Relaxed point defects in TlKGa2S4 (C2/c)

Each is one defect in a periodic cell, named by the atoms that it adds and removes. Nearby atoms may have rearranged, and its site needn't be the most stable one. Unless it was free, the lattice is the bulk crystal's, which may come from another functional.

One S vacancy (Ga16K8S31Tl8, charge +2), loosely relaxed in r2SCAN:
63
Lattice="0 -10.4147 0 -10.4184 0 0.005 2.6064 0 -14.7823" pbc="T T T"
S -3.243 -8.514 -13.723
S -6.016 -0.479 -13.722
S -0.636 -5.812 -13.642
S 1.61 -2.923 -13.611
Tl 1.811 -8.255 -13.314
K -5.658 -6.127 -13.258
Tl -3.077 -3.438 -13.257
K -0.794 -0.546 -13.259
Ga -6.911 -2.241 -12.754
Ga -1.935 -7.231 -12.356
Ga -4.526 -9.782 -12.306
Ga 0.623 -4.511 -12.245
S -5.726 -3.298 -11.266
S -5.961 -8.527 -11.058
S -0.553 -8.549 -11.112
S -3.25 -5.875 -11.09
S 1.952 -5.884 -11.07
S -3.255 -0.795 -11.084
S -0.789 -3.276 -10.916
Ga -1.99 -9.787 -9.852
Ga -7.124 -4.517 -9.904
Ga -4.57 -7.224 -9.81
Ga 0.395 -2.236 -9.411
Tl -8.392 -8.345 -8.895
K -0.841 -6.116 -8.931
Tl -3.465 -3.472 -8.93
K -5.698 -0.543 -8.916
S -5.827 -5.778 -8.516
S -8.122 -2.925 -8.547
S -3.258 -8.505 -8.44
S -0.488 -0.465 -8.443
S 0.73 -7.087 -6.351
S -1.893 -4.479 -6.351
S -7.126 -9.712 -6.313
S -4.523 -1.924 -6.34
K -1.983 -9.8 -5.752
K -7.167 -4.573 -5.78
Tl -4.623 -7.208 -5.661
Tl 0.657 -1.937 -5.602
Ga -8.452 -8.427 -4.959
Ga -0.629 -5.831 -4.995
Ga -3.253 -3.245 -4.972
Ga -5.848 -0.65 -4.975
S -2.008 -7.145 -3.763
S -9.763 -9.79 -3.697
S -4.563 -9.701 -3.686
S -4.552 -4.613 -3.701
S 0.65 -4.47 -3.699
S -7.22 -1.952 -3.719
S -1.892 -1.962 -3.668
S -7.105 -7.161 -3.626
Ga -0.661 -8.424 -2.443
Ga -8.484 -5.835 -2.408
Ga -5.853 -3.245 -2.43
Ga -3.263 -0.654 -2.418
Tl -9.781 -1.922 -1.777
Tl -4.5 -7.198 -1.715
K -7.134 -9.803 -1.627
K -1.95 -4.567 -1.604
S -1.977 -9.719 -1.086
S -9.84 -7.089 -1.05
S -7.214 -4.483 -1.055
S -4.577 -1.939 -1.051

One S vacancy (Ga16K8S31Tl8, charge -2), relaxed in r2SCAN:
63
Lattice="0 -10.4147 0 -10.4184 0 0.005 2.6064 0 -14.7823" pbc="T T T"
S -0.936 -5.762 -13.873
S 1.917 -3.14 -13.914
S -3.39 -8.459 -13.745
S -5.998 -0.508 -13.626
K -5.876 -5.871 -13.173
K -0.558 -0.856 -13.153
Tl 1.945 -8.467 -13.053
Tl -3.143 -3.403 -12.991
Ga -2.002 -7.16 -12.482
Ga 1.038 -4.987 -12.389
Ga -7.239 -2.034 -12.386
Ga -4.609 -9.722 -12.296
S -0.566 -8.412 -11.206
S -3.255 -5.829 -11.109
S -6.005 -3.444 -11.122
S -0.561 -3.432 -11.084
S -3.274 -0.67 -11.067
S 1.918 -0.626 -11.088
S -5.889 -8.38 -10.933
Ga -1.898 -9.723 -9.848
Ga -7.551 -4.996 -9.817
Ga 0.653 -2.044 -9.791
Ga -4.466 -7.109 -9.661
Tl -3.298 -3.331 -9.185
Tl -8.261 -8.042 -9.123
K -0.663 -5.841 -9.015
K -6.069 -0.871 -9.014
S -0.653 -0.642 -8.501
S -3.053 -8.383 -8.411
S -5.554 -5.705 -8.29
S -8.468 -3.204 -8.318
S 0.659 -7.105 -6.37
S -4.494 -1.881 -6.364
S -7.139 -9.723 -6.336
S -1.925 -4.515 -6.301
Tl 0.649 -1.959 -5.861
K -1.956 -9.8 -5.769
Tl -4.517 -7.093 -5.78
K -7.156 -4.553 -5.789
Ga -8.48 -8.428 -5.001
Ga -0.623 -5.837 -4.955
Ga -3.257 -3.205 -4.972
Ga -5.83 -0.633 -4.979
S 0.654 -9.785 -3.715
S -4.562 -9.686 -3.677
S -7.119 -7.149 -3.713
S -1.996 -7.13 -3.678
S -4.552 -4.578 -3.698
S 0.649 -4.454 -3.678
S -7.217 -1.938 -3.739
S -1.902 -1.953 -3.638
Ga -0.626 -8.43 -2.419
Ga -8.481 -5.856 -2.43
Ga -5.862 -3.21 -2.428
Ga -3.287 -0.645 -2.403
K -7.179 -9.812 -1.607
Tl -4.627 -7.086 -1.568
K -1.97 -4.576 -1.589
Tl -9.818 -1.911 -1.493
S -1.943 -9.743 -1.064
S -7.153 -4.556 -1.091
S -9.762 -7.136 -1.027
S -4.625 -1.893 -1.027

One S vacancy (Ga16K8S31Tl8, charge +1, atomic moments summing to 0.6 μB), relaxed in r2SCAN:
63
Lattice="0 -10.4147 0 -10.4184 0 0.005 2.6064 0 -14.7823" pbc="T T T"
S -3.229 -8.482 -13.73
S -0.753 -5.731 -13.659
S -6.014 -0.422 -13.727
S 1.589 -2.876 -13.634
Tl 2.111 -8.608 -13.275
K -5.664 -6.076 -13.235
Tl -3.242 -3.353 -13.211
K -0.79 -0.563 -13.233
Ga -6.592 -2.61 -13.14
Ga -4.533 -9.777 -12.352
Ga -1.92 -7.211 -12.363
Ga 0.629 -4.47 -12.342
S -8.431 -5.86 -11.183
S -5.937 -8.514 -11.053
S -0.526 -8.51 -11.11
S -3.265 -5.865 -11.093
S -3.255 -0.751 -11.078
S -0.792 -3.254 -10.962
S -5.87 -3.067 -10.999
Ga -1.973 -9.75 -9.857
Ga -7.178 -4.518 -9.882
Ga -4.564 -7.203 -9.797
Ga 0.327 -2.276 -9.373
Tl -3.517 -3.462 -9.056
K -0.818 -6.038 -8.961
Tl -8.314 -8.201 -8.934
K -5.824 -0.579 -8.942
S -5.922 -5.869 -8.492
S -0.479 -0.444 -8.453
S -3.238 -8.469 -8.434
S -8.318 -3.126 -8.397
S -4.484 -1.873 -6.358
S -7.107 -9.686 -6.303
S 0.722 -7.085 -6.342
S -1.824 -4.436 -6.337
K -1.977 -9.786 -5.749
Tl -4.659 -7.265 -5.681
K -7.166 -4.601 -5.742
Tl 0.588 -1.997 -5.599
Ga -8.474 -8.441 -4.952
Ga -0.626 -5.828 -4.965
Ga -3.238 -3.223 -4.998
Ga -5.829 -0.645 -4.968
S 0.647 -9.801 -3.685
S -4.565 -9.684 -3.665
S -2.013 -7.136 -3.739
S -4.528 -4.608 -3.746
S -7.213 -1.953 -3.727
S -1.893 -1.956 -3.653
S -7.105 -7.191 -3.632
S -9.763 -4.477 -3.644
Ga -5.824 -3.249 -2.463
Ga -0.656 -8.412 -2.434
Ga -8.468 -5.865 -2.394
Ga -3.27 -0.649 -2.403
Tl -4.558 -7.117 -1.666
Tl -9.781 -1.916 -1.705
K -7.12 -9.817 -1.598
K -1.954 -4.548 -1.557
S -1.974 -9.711 -1.082
S -7.087 -4.593 -1.097
S -9.842 -7.09 -1.013
S -4.585 -1.944 -1.049

One S vacancy (Ga16K8S31Tl8, charge -1, atomic moments summing to 0.6 μB), loosely relaxed in r2SCAN:
63
Lattice="0 -10.4147 0 -10.4184 0 0.005 2.6064 0 -14.7823" pbc="T T T"
S 1.921 -3.191 -13.797
S -3.288 -8.43 -13.746
S -0.617 -5.849 -13.687
S -5.94 -0.53 -13.673
K -5.857 -5.866 -13.191
K -0.591 -0.78 -13.162
Tl 1.985 -8.562 -13.129
Tl -3.202 -3.33 -13.004
Ga -1.938 -7.15 -12.41
Ga -7.179 -1.994 -12.39
Ga -4.561 -9.709 -12.338
Ga 0.945 -4.701 -12.162
S -0.555 -8.428 -11.126
S -3.257 -5.817 -11.1
S -5.918 -3.388 -11.134
S -3.266 -0.673 -11.068
S 1.946 -0.604 -11.085
S -5.921 -8.408 -11.044
S -0.687 -3.301 -11.043
Ga -7.542 -4.867 -10.039
Ga -1.93 -9.71 -9.819
Ga 0.644 -1.985 -9.767
Ga -4.546 -7.135 -9.74
Tl -3.344 -3.335 -9.171
Tl -8.374 -8.332 -9.096
K -0.655 -5.844 -8.995
K -5.995 -0.841 -9.003
S -0.602 -0.557 -8.458
S -3.172 -8.399 -8.42
S -5.827 -5.82 -8.441
S -8.481 -3.29 -8.434
S 0.65 -7.13 -6.364
S -4.515 -1.901 -6.357
S -7.156 -9.75 -6.325
S -1.95 -4.551 -6.3
K -1.986 -9.772 -5.77
Tl -4.556 -7.071 -5.802
K -7.173 -4.554 -5.824
Tl 0.665 -1.96 -5.794
Ga -8.476 -8.432 -4.994
Ga -0.629 -5.858 -4.956
Ga -3.26 -3.217 -4.975
Ga -5.828 -0.641 -4.968
S -9.762 -9.802 -3.704
S -4.564 -9.674 -3.674
S -7.097 -7.156 -3.708
S -2.011 -7.138 -3.677
S -4.557 -4.585 -3.696
S -9.769 -4.476 -3.672
S -7.22 -1.934 -3.712
S -1.895 -1.949 -3.664
Ga -0.628 -8.431 -2.424
Ga -8.47 -5.871 -2.429
Ga -5.856 -3.215 -2.42
Ga -3.286 -0.651 -2.413
K -7.158 -9.782 -1.599
Tl -4.555 -7.093 -1.588
K -1.964 -4.561 -1.559
Tl -9.803 -1.945 -1.569
S -1.939 -9.752 -1.074
S -7.146 -4.566 -1.085
S -9.752 -7.155 -1.028
S -4.596 -1.914 -1.024

One K vacancy (Ga16K7S32Tl8, charge -1), relaxed in r2SCAN:
63
Lattice="0 -10.4147 0 -10.4184 0 0.005 2.6064 0 -14.7823" pbc="T T T"
S 1.805 -3.108 -13.752
S -3.141 -8.571 -13.733
S -0.649 -5.853 -13.696
S -5.852 -0.653 -13.693
K -0.624 -0.649 -13.178
Tl 2.155 -8.215 -13.112
Tl -3.503 -3.448 -13.133
Ga -4.522 -9.758 -12.35
Ga -1.951 -7.19 -12.358
Ga 0.628 -4.492 -12.358
Ga -7.216 -1.934 -12.371
S -5.896 -8.479 -11.069
S -0.57 -8.465 -11.065
S 1.922 -5.879 -11.102
S -3.229 -5.813 -11.078
S -5.831 -3.223 -11.11
S -3.24 -0.721 -11.057
S 1.944 -0.564 -11.058
S -0.731 -3.222 -11.047
Ga -1.962 -9.739 -9.796
Ga -4.541 -7.164 -9.823
Ga -7.163 -4.546 -9.849
Ga 0.667 -1.949 -9.785
Tl -8.456 -8.455 -9.121
Tl -3.282 -3.281 -9.134
K -0.645 -5.843 -9.006
K -5.868 -0.654 -9.004
S -5.85 -5.839 -8.487
S -3.251 -8.447 -8.407
S -8.442 -3.255 -8.428
S -0.635 -0.624 -8.439
S 0.658 -7.157 -6.364
S -4.552 -1.951 -6.361
S -7.163 -9.787 -6.333
S -1.953 -4.58 -6.335
K -1.955 -9.781 -5.787
K -7.158 -4.578 -5.798
Tl -4.525 -7.141 -5.704
Tl 0.686 -1.932 -5.719
Ga -8.466 -8.462 -4.999
Ga -0.637 -5.876 -4.974
Ga -3.253 -3.253 -5
Ga -5.838 -0.661 -4.972
S -9.759 -9.82 -3.709
S -4.559 -9.697 -3.697
S -7.109 -7.175 -3.704
S -2.018 -7.164 -3.708
S -4.544 -4.61 -3.709
S 0.654 -4.494 -3.709
S -7.215 -1.952 -3.704
S -1.892 -1.969 -3.708
Ga -0.638 -8.45 -2.422
Ga -8.48 -5.876 -2.421
Ga -5.85 -3.251 -2.419
Ga -3.267 -0.67 -2.427
K -7.157 -9.777 -1.582
Tl -4.656 -7.073 -1.596
K -1.909 -4.614 -1.584
Tl -9.815 -1.909 -1.634
S -1.917 -9.805 -1.097
S -9.774 -7.157 -1.054
S -7.128 -4.597 -1.098
S -4.562 -1.951 -1.052

One Ga vacancy (Ga15K8S32Tl8, charge -3), loosely relaxed in r2SCAN:
63
Lattice="0 -10.4147 0 -10.4184 0 0.005 2.6064 0 -14.7823" pbc="T T T"
S -3.264 -8.474 -13.717
S -0.712 -5.774 -13.679
S 1.87 -3.213 -13.727
S -5.866 -0.633 -13.669
Tl 2.035 -8.535 -13.49
Tl -3.18 -3.271 -13.372
K -5.845 -5.875 -13.272
K -0.582 -0.625 -13.164
Ga -1.972 -7.158 -12.363
Ga -7.197 -1.963 -12.356
Ga -4.546 -9.742 -12.311
Ga 0.632 -4.53 -12.31
S -0.604 -8.459 -11.102
S 1.952 -5.927 -11.095
S -3.287 -5.804 -11.081
S -5.818 -3.29 -11.128
S -3.248 -0.711 -11.061
S -5.922 -8.447 -11.042
S -0.692 -3.238 -10.985
S -8.463 -0.627 -11.024
Ga -1.967 -9.736 -9.807
Ga -4.545 -7.173 -9.759
Ga -7.185 -4.561 -9.808
Ga 0.694 -1.975 -9.711
Tl -8.526 -8.518 -9.085
Tl -3.294 -3.318 -9.102
K -0.69 -5.89 -8.974
K -5.859 -0.674 -8.988
S -3.227 -8.451 -8.402
S -5.838 -5.816 -8.446
S -8.414 -3.28 -8.364
S -0.628 -0.593 -8.449
S -7.161 -9.815 -6.398
S 0.574 -7.234 -6.423
S -1.973 -4.548 -6.351
S -4.506 -1.914 -6.367
K -1.879 -9.722 -5.733
K -7.148 -4.571 -5.663
Tl 0.484 -2.177 -5.553
Tl -4.761 -7.299 -5.528
Ga -8.453 -8.446 -5.012
Ga -0.613 -5.863 -4.965
Ga -3.235 -3.236 -4.989
Ga -5.833 -0.626 -5.006
S -7.096 -7.13 -3.871
S -9.726 -4.467 -3.845
S -9.743 -9.827 -3.719
S -4.565 -9.694 -3.696
S -1.989 -7.177 -3.7
S -7.184 -1.921 -3.716
S -4.518 -4.537 -3.638
S -1.899 -2.01 -3.628
Ga -0.555 -8.416 -2.394
Ga -5.807 -3.143 -2.353
Ga -3.239 -0.618 -2.441
K -7.299 -9.614 -1.663
Tl -5.212 -6.731 -1.67
Tl -9.455 -2.43 -1.735
K -1.737 -4.841 -1.615
S -1.916 -9.786 -1.121
S -7.065 -4.374 -0.975
S -4.585 -1.763 -1.013
S -9.802 -7.254 -0.901

One Ga vacancy (Ga15K8S32Tl8, charge -2, atomic moments summing to 0.6 μB), relaxed in r2SCAN:
63
Lattice="0 -10.4147 0 -10.4184 0 0.005 2.6064 0 -14.7823" pbc="T T T"
S -3.234 -8.527 -13.717
S -0.712 -5.816 -13.69
S 1.9 -3.238 -13.73
S -5.841 -0.69 -13.674
Tl 2.036 -8.496 -13.467
K -5.851 -5.853 -13.251
Tl -3.249 -3.212 -13.289
K -0.586 -0.58 -13.142
Ga -1.975 -7.184 -12.359
Ga -4.544 -9.774 -12.321
Ga 0.624 -4.54 -12.342
Ga -7.198 -1.974 -12.347
S -5.922 -8.455 -11.085
S 1.941 -5.924 -11.103
S -3.292 -5.811 -11.101
S -5.822 -3.291 -11.099
S -0.622 -8.458 -11.05
S -0.707 -3.237 -11.03
S -3.253 -0.711 -11.021
S 1.947 -0.623 -11.044
Ga -1.98 -9.733 -9.753
Ga -4.553 -7.186 -9.794
Ga -7.201 -4.566 -9.809
Ga 0.671 -1.971 -9.745
Tl -8.495 -8.468 -9.169
Tl -3.278 -3.272 -9.149
K -0.719 -5.848 -9.009
K -5.888 -0.65 -8.983
S -5.871 -5.862 -8.467
S -3.272 -8.437 -8.377
S -8.446 -3.274 -8.382
S -0.639 -0.633 -8.429
S 0.407 -7.397 -6.533
S -7.059 -9.685 -6.331
S -1.894 -4.475 -6.304
S -4.489 -1.893 -6.324
K -6.854 -4.29 -5.826
K -1.913 -9.744 -5.722
Tl -4.871 -7.318 -5.6
Tl 0.472 -2.305 -5.595
Ga -8.569 -8.435 -5.076
Ga -0.608 -5.963 -5.046
Ga -3.209 -3.203 -4.927
Ga -5.814 -0.605 -4.944
S -7.414 -6.837 -3.982
S -9.43 -4.797 -3.952
S -9.743 -9.826 -3.718
S -1.969 -7.159 -3.697
S -7.159 -1.914 -3.663
S -4.574 -9.652 -3.647
S -4.48 -4.538 -3.606
S -1.866 -1.969 -3.589
Ga -0.548 -8.411 -2.377
Ga -3.237 -0.593 -2.377
Ga -5.757 -3.141 -2.316
Tl -5.331 -6.71 -1.662
Tl -9.34 -2.656 -1.685
K -7.369 -9.644 -1.601
K -1.723 -4.875 -1.584
S -1.935 -9.729 -1.087
S -7.033 -4.386 -0.958
S -4.571 -1.758 -0.966
S -9.753 -7.263 -0.903

One Tl vacancy (Ga16K8S32Tl7, charge -1), relaxed in r2SCAN:
63
Lattice="0 -10.4147 0 -10.4184 0 0.005 2.6064 0 -14.7823" pbc="T T T"
S -3.251 -8.46 -13.778
S 1.939 -3.245 -13.784
S -0.584 -5.927 -13.716
S -5.922 -0.6 -13.724
K -5.841 -5.846 -13.176
K -0.633 -0.643 -13.187
Tl -3.257 -3.261 -13.054
Tl 1.937 -8.437 -12.92
Ga -4.588 -9.708 -12.385
Ga -1.948 -7.203 -12.375
Ga 0.699 -4.568 -12.38
Ga -7.218 -1.938 -12.378
S -0.606 -8.5 -11.083
S -5.925 -8.415 -11.097
S -8.419 -5.906 -11.093
S -3.22 -5.821 -11.098
S -0.696 -3.28 -11.126
S -5.818 -3.203 -11.104
S -3.294 -0.692 -11.132
S 1.912 -0.599 -11.08
Ga -1.982 -9.783 -9.822
Ga -4.549 -7.152 -9.805
Ga -7.14 -4.529 -9.81
Ga 0.643 -1.978 -9.816
Tl -3.194 -3.198 -9.051
K -0.498 -5.976 -9.021
K -5.991 -0.474 -9.011
S -5.738 -5.734 -8.464
S -0.778 -0.78 -8.47
S -3.285 -8.504 -8.44
S -8.486 -3.27 -8.431
S -4.589 -1.964 -6.373
S -7.228 -9.835 -6.288
S 0.638 -7.188 -6.343
S -1.992 -4.635 -6.325
K -1.915 -9.737 -5.792
K -7.192 -4.606 -5.802
Tl -4.495 -7.096 -5.738
Tl 0.78 -1.833 -5.748
Ga -8.48 -8.46 -4.974
Ga -0.627 -5.892 -4.968
Ga -3.268 -3.249 -5.02
Ga -5.854 -0.668 -4.968
S -9.76 -9.816 -3.651
S -4.554 -9.71 -3.699
S -7.101 -7.177 -3.694
S -2.007 -7.158 -3.656
S -4.551 -4.615 -3.711
S 0.65 -4.492 -3.701
S -7.213 -1.959 -3.666
S -1.886 -1.961 -3.744
Ga -0.639 -8.45 -2.374
Ga -8.487 -5.884 -2.426
Ga -5.837 -3.257 -2.412
Ga -3.256 -0.684 -2.445
Tl -4.563 -7.162 -1.663
Tl -9.799 -1.929 -1.669
K -7.165 -9.773 -1.597
K -1.968 -4.554 -1.613
S -1.945 -9.807 -1.08
S -7.14 -4.589 -1.087
S -9.761 -7.151 -1.01
S -4.529 -1.979 -1.04

One interstitial S atom (Ga16K8S33Tl8, charge -2), loosely relaxed in r2SCAN:
65
Lattice="0 -10.4147 0 -10.4184 0 0.005 2.6064 0 -14.7823" pbc="T T T"
S -0.501 -8.396 -14.478
S -3.791 -8.077 -13.69
S 1.87 -3.17 -13.725
S -1.056 -5.232 -13.643
S -5.906 -0.599 -13.645
Tl 2 -8.529 -13.286
K -5.951 -5.837 -13.097
Tl -3.235 -3.36 -13.071
K -0.579 -0.757 -13.139
Ga -1.72 -7.388 -12.853
Ga -4.673 -9.605 -12.282
Ga 0.534 -4.383 -12.297
Ga -7.219 -1.921 -12.35
S 1.84 -5.838 -11.119
S -5.891 -3.264 -11.087
S -3.248 -0.566 -11.133
S -0.654 -8.335 -11.019
S -3.233 -5.827 -11.037
S 1.941 -0.563 -11.035
S -0.749 -3.118 -10.905
S -5.995 -8.428 -10.845
Ga -2.005 -9.631 -9.774
Ga -7.268 -4.521 -9.781
Ga -4.532 -7.089 -9.736
Ga 0.648 -1.854 -9.676
Tl -8.584 -8.492 -9.162
Tl -3.448 -3.534 -9.219
K -0.69 -5.836 -9.024
K -5.77 -0.648 -8.997
S -5.933 -5.789 -8.412
S -0.604 -0.453 -8.388
S -3.282 -8.418 -8.309
S -8.48 -3.205 -8.346
S 0.634 -7.192 -6.404
S -4.5 -1.947 -6.37
S -6.97 -9.718 -6.343
S -2.022 -4.758 -6.343
K -1.943 -9.811 -5.751
K -7.133 -4.539 -5.76
Tl -4.512 -7.178 -5.659
Tl 0.672 -1.962 -5.65
Ga -8.408 -8.459 -5.087
Ga -3.251 -3.328 -5.055
Ga -0.658 -5.982 -4.961
Ga -5.74 -0.656 -4.948
S -9.628 -9.862 -3.811
S -7.07 -7.18 -3.781
S -1.844 -2.116 -3.779
S -4.532 -4.632 -3.717
S 0.637 -4.571 -3.729
S -7.141 -1.938 -3.69
S -4.433 -9.751 -3.605
S -1.969 -7.288 -3.62
Ga -8.426 -5.913 -2.475
Ga -0.516 -8.587 -2.447
Ga -5.794 -3.264 -2.41
Ga -3.117 -0.783 -2.433
K -7.07 -9.791 -1.554
Tl -9.705 -2.023 -1.607
Tl -4.696 -7.055 -1.541
K -1.926 -4.74 -1.547
S -1.364 -10.333 -1.248
S -9.686 -7.233 -1.094
S -7.166 -4.564 -1.114
S -4.465 -1.997 -1.046

One interstitial S atom (Ga16K8S33Tl8, charge -1, atomic moments summing to 0.7 μB), loosely relaxed in r2SCAN:
65
Lattice="0 -10.4147 0 -10.4184 0 0.005 2.6064 0 -14.7823" pbc="T T T"
S -0.121 -7.6 -14.423
S -3.424 -8.433 -13.718
S 1.857 -3.105 -13.744
S -1.16 -5.155 -13.616
S -5.798 -0.691 -13.647
K -5.736 -5.966 -13.154
K -0.645 -0.495 -13.198
Tl 2.21 -8.605 -13.122
Tl -3.383 -3.085 -13.072
Ga -1.82 -7.208 -12.59
Ga -4.569 -9.733 -12.261
Ga 0.562 -4.355 -12.334
Ga -7.189 -1.949 -12.344
S 1.867 -5.868 -11.216
S -0.591 -8.425 -11.071
S -3.206 -5.889 -11.078
S -5.853 -3.31 -11.101
S -0.724 -3.098 -10.954
S -3.216 -0.655 -11
S -8.415 -0.589 -11
S -5.899 -8.472 -10.921
Ga -7.234 -4.6 -9.833
Ga -1.922 -9.675 -9.731
Ga -4.488 -7.151 -9.737
Ga 0.694 -1.899 -9.688
Tl -8.49 -8.46 -9.111
Tl -3.371 -3.459 -9.147
K -0.637 -5.851 -9.037
K -5.819 -0.7 -8.977
S -5.91 -5.866 -8.45
S -8.464 -3.31 -8.393
S -0.519 -0.485 -8.372
S -3.201 -8.406 -8.323
S -7.114 -9.795 -6.36
S 0.562 -7.238 -6.417
S -4.554 -1.988 -6.358
S -2.035 -4.707 -6.34
K -1.965 -9.826 -5.754
K -7.121 -4.55 -5.781
Tl -4.551 -7.197 -5.666
Tl 0.661 -1.975 -5.694
Ga -8.498 -8.489 -5.079
Ga -0.682 -5.965 -4.983
Ga -3.28 -3.329 -5.011
Ga -5.83 -0.687 -4.97
S -9.722 -9.868 -3.763
S -7.136 -7.192 -3.822
S -4.521 -9.761 -3.67
S -2.018 -7.253 -3.656
S -4.552 -4.65 -3.673
S 0.607 -4.558 -3.738
S -1.895 -2.089 -3.728
S -7.211 -1.977 -3.706
Ga -8.468 -5.916 -2.496
Ga -0.592 -8.541 -2.43
Ga -5.849 -3.272 -2.409
Ga -3.222 -0.773 -2.438
Tl -4.728 -7.138 -1.661
Tl -9.771 -2.036 -1.669
K -7.185 -9.787 -1.622
K -1.898 -4.827 -1.48
S -1.648 -10.129 -1.159
S -9.682 -7.236 -1.087
S -7.225 -4.567 -1.113
S -4.592 -1.951 -1.038

One interstitial K atom (Ga16K9S32Tl8, charge +1), loosely relaxed in r2SCAN:
65
Lattice="0 -10.4147 0 -10.4184 0 0.005 2.6064 0 -14.7823" pbc="T T T"
K -0.433 -8.197 -14.693
S -3.425 -8.257 -13.684
S 1.973 -3.287 -13.693
S -0.952 -5.497 -13.591
S -5.844 -0.629 -13.627
K -5.893 -5.814 -13.156
Tl -3.316 -3.202 -13.083
K -0.427 -0.985 -13.147
Tl -7.967 -8.781 -12.971
Ga -4.48 -9.736 -12.296
Ga -2.112 -6.995 -12.254
Ga 0.655 -4.525 -12.278
Ga -7.146 -2.011 -12.302
S -0.613 -8.403 -11.271
S 1.953 -5.95 -11.091
S -3.142 -0.704 -11.122
S -5.869 -8.514 -10.962
S -5.788 -3.286 -11.02
S -0.679 -3.239 -10.956
S -8.43 -0.624 -11.032
S -3.365 -5.697 -10.934
Ga -1.892 -9.684 -9.871
Ga -7.201 -4.578 -9.773
Ga -4.562 -7.147 -9.674
Ga 0.68 -1.942 -9.704
Tl -8.478 -8.451 -9.02
K -0.654 -5.894 -8.992
Tl -3.171 -3.168 -9.02
K -5.842 -0.698 -8.981
S -0.564 -0.498 -8.454
S -3.164 -8.437 -8.427
S -5.982 -5.936 -8.378
S -8.441 -3.256 -8.375
S -7.019 -9.692 -6.351
S 0.536 -7.244 -6.366
S -2.104 -4.784 -6.352
S -4.53 -1.909 -6.376
K -1.958 -9.786 -5.772
K -7.204 -4.533 -5.767
Tl -4.534 -7.199 -5.734
Tl 0.67 -1.936 -5.725
Ga -8.485 -8.5 -5.084
Ga -3.263 -3.287 -5.088
Ga -5.778 -0.617 -4.955
Ga -0.739 -5.982 -4.941
S -9.666 -9.892 -3.764
S -7.2 -7.127 -3.78
S -4.619 -4.573 -3.761
S -1.875 -2.072 -3.804
S 0.536 -4.529 -3.731
S -7.213 -1.892 -3.719
S -4.505 -9.717 -3.594
S -2.022 -7.268 -3.547
Ga -8.596 -5.886 -2.469
Ga -5.869 -3.188 -2.454
Ga -3.195 -0.79 -2.487
Ga -0.534 -8.591 -2.448
Tl -5.118 -6.69 -1.831
Tl -9.676 -2.083 -1.669
K -7.158 -9.753 -1.585
K -2.048 -4.53 -1.597
S -1.526 -10.273 -1.197
S -7.208 -4.565 -1.147
S -9.754 -7.232 -1.033
S -4.522 -1.996 -1.048

One interstitial Ga atom (Ga17K8S32Tl8, charge +3), relaxed in r2SCAN:
65
Lattice="0 -10.4147 0 -10.4184 0 0.005 2.6064 0 -14.7823" pbc="T T T"
Ga -0.726 -8.395 -14.048
S -3.101 -8.417 -13.812
S -0.598 -6.046 -13.777
S 2.121 -3.452 -13.742
S -5.736 -0.738 -13.69
K -0.308 -1.295 -13.297
K -5.879 -5.759 -13.178
Tl -3.458 -3.142 -13.223
Tl -7.891 -8.736 -13.035
Ga -4.362 -9.911 -12.349
Ga 0.889 -4.701 -12.29
Ga -7.095 -2.059 -12.344
Ga -2.091 -6.96 -12.229
S -0.536 -8.55 -11.571
S -3.048 -0.859 -11.176
S -8.436 -0.682 -11.152
S -5.664 -8.537 -11.122
S -3.333 -5.635 -11.058
S -0.61 -3.464 -11.128
S -8.336 -6.113 -11.031
S -5.747 -3.283 -11.006
Ga -1.814 -9.83 -9.979
Ga 0.728 -2.091 -9.861
Ga -4.423 -7.183 -9.764
Ga -7.118 -4.632 -9.769
K -5.913 -0.692 -8.971
Tl -8.601 -8.628 -8.892
K -0.54 -5.756 -8.884
Tl -3.262 -3.228 -8.911
S -2.859 -8.351 -8.598
S -0.482 -0.609 -8.595
S -5.773 -5.931 -8.436
S -8.439 -3.336 -8.423
S -7.358 -9.803 -6.28
S 0.46 -7.242 -6.307
S -2.016 -4.476 -6.254
S -4.5 -1.777 -6.332
K -1.996 -9.758 -5.774
Tl -4.444 -7.027 -5.789
K -7.216 -4.576 -5.791
Tl 0.638 -1.895 -5.708
Ga -5.912 -0.587 -4.975
Ga -8.638 -8.478 -4.92
Ga -0.736 -5.846 -4.942
Ga -3.269 -3.087 -4.926
S -7.301 -1.911 -3.752
S -4.683 -9.576 -3.678
S -7.23 -7.121 -3.75
S -4.614 -4.494 -3.732
S 0.576 -4.446 -3.727
S -2.117 -7.082 -3.594
S 0.515 -9.795 -3.523
S -1.975 -1.827 -3.513
Ga -5.947 -3.176 -2.454
Ga -0.671 -8.27 -2.358
Ga -8.569 -5.822 -2.45
Ga -3.521 -0.599 -2.416
Tl -4.888 -6.857 -1.949
Tl -9.609 -2.12 -1.668
K -7.262 -9.717 -1.636
K -2.004 -4.501 -1.634
S -7.216 -4.53 -1.12
S -9.824 -7.042 -0.964
S -4.782 -1.83 -1.007
S -2.197 -9.581 -0.855
